Relaxed structures: P4/nmm NdOCl(001) on Fm-3m BaO(100)

1 cell of NdOCl(001) on 1 of BaO(100), with [010] along [011]; the film is strained by −3.2% and −3.2% in the plane and +4.0% along its normal. The learned potential PET-MAD placed the film on the substrate, for up to three pairs of terminations. DFT then relaxed up to 6 Å on each side of the interface, with the rest of the substrate held and the rest of the film rigid, and the same atoms of each slab alone.

The interface (7 Ba, 6 Cl, 6 Nd and 13 O atoms), relaxed in r2SCAN+rVV10:
32
Lattice="3.9007 0 0 0 3.9007 0 0 0 53.76" pbc="T T F"
Ba 3.9 3.9 6.991
O 1.946 1.942 7.129
O 3.893 0.004 9.663
Ba 1.953 1.954 9.721
Ba 0 0 12.501
O 1.95 1.95 12.501
O 0 0 15.259
Ba 1.95 1.95 15.259
Ba 0 0 18.017
O 1.95 1.95 18.017
Ba 1.942 1.972 20.817
O 3.891 0.026 20.877
O 1.93 2.005 23.454
Ba 3.888 0.033 23.563
Cl 3.764 0.328 26.893
Nd 1.812 2.283 28.299
O 1.812 0.334 29.542
O 3.762 2.284 29.542
Nd 3.762 0.335 30.785
Cl 1.81 2.289 32.158
Cl 3.761 0.34 33.945
Nd 1.81 2.29 35.319
O 1.81 0.339 36.571
O 3.76 2.29 36.568
Nd 3.76 0.339 37.819
Cl 1.81 2.289 39.195
Cl 3.761 0.34 40.982
Nd 1.811 2.291 42.413
O 1.815 0.341 43.708
O 3.765 2.291 43.705
Nd 3.761 0.34 45.005
Cl 1.811 2.292 46.493

The strained slab of P4/nmm NdOCl(001) alone (6 Cl, 6 Nd and 6 O atoms), relaxed in r2SCAN+rVV10:
18
Lattice="3.9007 0 0 0 3.9007 0 0 0 33.6" pbc="T T F"
Cl 3.734 0.39 7.071
Nd 1.784 2.34 8.526
O 1.784 0.39 9.767
O 3.734 2.34 9.767
Nd 3.734 0.39 11.01
Cl 1.783 2.34 12.387
Cl 3.734 0.391 14.173
Nd 1.783 2.341 15.548
O 1.783 0.39 16.8
O 3.734 2.341 16.797
Nd 3.733 0.39 18.048
Cl 1.783 2.34 19.424
Cl 3.734 0.391 21.211
Nd 1.784 2.342 22.642
O 1.788 0.392 23.937
O 3.739 2.342 23.934
Nd 3.735 0.391 25.234
Cl 1.785 2.343 26.722
